Relaxed surfaces of ScTi2Ru3 (Cmmm)

Miller indices refer to the conventional cell with roughly a = 4.4 Å, b = 13.2 Å, c = 3.1 Å. A slab's termination, or an adsorbate's site, needn't be the most stable one. Unless it was free, the lattice is the bulk crystal's, which may come from another functional.

A (010) slab (6 Ru, 2 Sc and 4 Ti atoms), relaxed in r2SCAN with the first 4 atoms held:
12
Lattice="3.0997 0 0 0 4.4119 0 0 0 25.8567" pbc="T T F"
Ti 0 0 11.828
Ru 1.55 2.206 11.756
Ru 1.55 0 14.028
Sc 0 2.206 14.028
Sc 0 0 7.411
Ru 1.55 2.206 7.65
Ti 0 2.206 9.642
Ru 1.55 0 9.723
Ti 0 0 16.241
Ru 1.55 2.206 16.312
Ru 1.55 0 18.267
Ti 0 2.206 18.329

A (131) slab (15 Ru, 5 Sc and 10 Ti atoms), relaxed in r2SCAN:
30
Lattice="5.3919 0 0 -0.0231 7.5993 0 0 0 23.7615" pbc="T T F"
Sc 0.023 3.784 7.347
Ru 4.508 1.108 7.605
Ti 1.864 1.228 7.618
Ru 2.704 3.865 7.59
Ti 3.591 6.341 7.603
Ru 0.948 6.403 7.653
Ru 0.942 2.526 9.661
Sc 3.661 2.545 9.685
Ti 1.803 5.036 9.657
Ru 4.53 5.106 9.715
Ru 2.722 7.522 9.686
Ti 0.016 7.575 9.695
Sc 1.851 1.251 11.881
Ru 4.547 1.251 11.881
Ti 0.059 3.805 11.891
Ru 2.747 3.852 11.911
Ru 0.933 6.248 11.851
Ti 3.621 6.296 11.871
Ru 4.541 4.994 14.047
Ti 3.663 2.526 14.066
Ru 0.957 2.578 14.076
Ti 1.876 5.065 14.104
Sc 0.018 7.556 14.077
Ru 2.737 7.574 14.1
Ti 1.838 1.274 16.144
Ru 2.732 3.697 16.109
Ru 4.586 1.393 16.157
Ti 0.088 3.76 16.159
Ru 0.975 6.236 16.171
Sc 3.656 6.317 16.414

A (100) slab (15 Ru, 5 Sc and 10 Ti atoms), relaxed in r2SCAN:
30
Lattice="3.0997 0 0 0 13.1568 0 0 0 23.7237" pbc="T T F"
Sc 0 0 7.376
Ti 0 4.414 7.546
Ru 1.55 6.578 7.525
Ti 0 8.742 7.546
Ru 1.55 2.355 7.595
Ru 1.55 10.801 7.595
Ru 1.55 0 9.597
Ti 0 2.187 9.627
Ti 0 10.97 9.627
Ru 1.55 4.338 9.689
Sc 0 6.578 9.695
Ru 1.55 8.819 9.689
Sc 0 0 11.862
Ru 1.55 2.266 11.862
Ti 0 4.359 11.862
Ru 1.55 6.578 11.862
Ti 0 8.798 11.862
Ru 1.55 10.891 11.862
Ru 1.55 4.338 14.034
Sc 0 6.578 14.028
Ru 1.55 8.819 14.034
Ru 1.55 0 14.126
Ti 0 2.187 14.097
Ti 0 10.97 14.097
Ru 1.55 2.355 16.129
Ru 1.55 10.801 16.129
Ti 0 4.414 16.178
Ru 1.55 6.578 16.199
Ti 0 8.742 16.178
Sc 0 0 16.348

A (110) slab (24 Ru, 8 Sc and 16 Ti atoms), relaxed in r2SCAN:
48
Lattice="6.1993 0 0 0 6.9384 0 0 0 31.6318" pbc="T T F"
Sc 0 0.029 7.567
Ru 1.583 4.803 8.367
Ru 4.617 4.803 8.367
Ti 3.1 2.75 8.872
Ti 0 2.938 8.919
Ru 1.548 0.755 9.469
Ru 4.651 0.755 9.469
Ti 3.1 5.579 10.205
Ti 0 5.579 10.266
Ru 1.553 3.544 10.938
Ru 4.646 3.544 10.938
Sc 0 1.397 11.622
Sc 3.1 1.385 11.631
Ru 1.55 6.18 12.363
Ru 4.65 6.18 12.363
Ti 0 4.18 13.045
Ti 3.1 4.189 13.025
Ru 1.552 2.093 13.721
Ru 4.648 2.093 13.721
Ti 0 0.017 14.418
Ti 3.1 0.016 14.432
Ru 1.55 4.954 15.098
Ru 4.649 4.954 15.098
Sc 0 2.801 15.819
Sc 3.1 2.81 15.813
Ru 1.55 0.657 16.534
Ru 4.65 0.657 16.534
Ti 0 5.594 17.2
Ti 3.1 5.593 17.214
Ru 1.548 3.517 17.911
Ru 4.651 3.517 17.911
Ti 0 1.422 18.607
Ti 3.1 1.431 18.587
Ru 1.55 6.37 19.268
Ru 4.649 6.37 19.268
Sc 0 4.226 20.001
Sc 3.1 4.213 20.01
Ru 1.547 2.067 20.693
Ru 4.653 2.067 20.693
Ti 0 0.032 21.427
Ti 3.1 0.032 21.366
Ru 1.551 4.855 22.163
Ru 4.648 4.855 22.163
Ti 3.1 2.673 22.713
Ti 0 2.86 22.76
Ru 1.517 0.808 23.265
Ru 4.682 0.808 23.265
Sc 3.1 5.582 24.065
